Relaxed surfaces of Hf3B4 (Immm)

Miller indices refer to the conventional cell with roughly a = 3.2 Å, b = 3.5 Å, c = 14.6 Å. A slab's termination, or an adsorbate's site, needn't be the most stable one. Unless it was free, the lattice is the bulk crystal's, which may come from another functional.

A (001) slab (8 B and 6 Hf atoms), relaxed in PBEsol:
14
Lattice="3.1644 0 0 0 3.4663 0 0 0 27.6102" pbc="T T F"
Hf 1.582 0 7.566
B 0 1.733 8.362
B 1.582 1.733 9.268
Hf 0 0 10.178
B 1.582 1.733 11.111
B 0 1.733 12.054
Hf 1.582 0 12.837
Hf 0 1.733 14.773
B 1.582 0 15.557
B 0 0 16.5
Hf 1.582 1.733 17.433
B 0 0 18.342
B 1.582 0 19.248
Hf 0 1.733 20.044

A (001) slab with Hf beyond the crystal's formula (8 B and 7 Hf atoms), relaxed in PBEsol:
15
Lattice="3.1644 0 0 0 3.4663 0 0 0 29.5458" pbc="T T F"
Hf 0 0 7.603
B 1.582 1.733 8.387
B 0 1.733 9.343
Hf 1.582 0 10.151
Hf 0 1.733 12.096
B 1.582 0 12.917
B 0 0 13.859
Hf 1.582 1.733 14.773
B 0 0 15.687
B 1.582 0 16.628
Hf 0 1.733 17.45
Hf 1.582 0 19.395
B 0 1.733 20.202
B 1.582 1.733 21.159
Hf 0 0 21.943

A (001) slab with Hf2 beyond the crystal's formula (8 B and 8 Hf atoms), relaxed in PBEsol:
16
Lattice="3.1644 0 0 0 3.4663 0 0 0 31.4813" pbc="T T F"
Hf 1.582 0 7.558
Hf 0 1.733 9.397
B 1.582 0 10.248
B 0 0 11.187
Hf 1.582 1.733 12.101
B 0 0 13.012
B 1.582 0 13.954
Hf 0 1.733 14.776
Hf 1.582 0 16.705
B 0 1.733 17.528
B 1.582 1.733 18.47
Hf 0 0 19.38
B 1.582 1.733 20.294
B 0 1.733 21.233
Hf 1.582 0 22.084
Hf 0 1.733 23.923

A (001) slab with Hf3 beyond the crystal's formula (4 B and 6 Hf atoms), relaxed in PBEsol:
10
Lattice="3.1644 0 0 0 3.4663 0 0 0 27.6102" pbc="T T F"
Hf 1.582 1.387 8.354
Hf 0 3.12 10.182
B 1.582 1.387 11.044
B 0 1.387 12.031
Hf 1.582 3.12 12.822
Hf 0 1.387 14.788
B 1.582 3.12 15.58
B 0 3.12 16.566
Hf 1.582 1.387 17.428
Hf 0 3.12 19.256
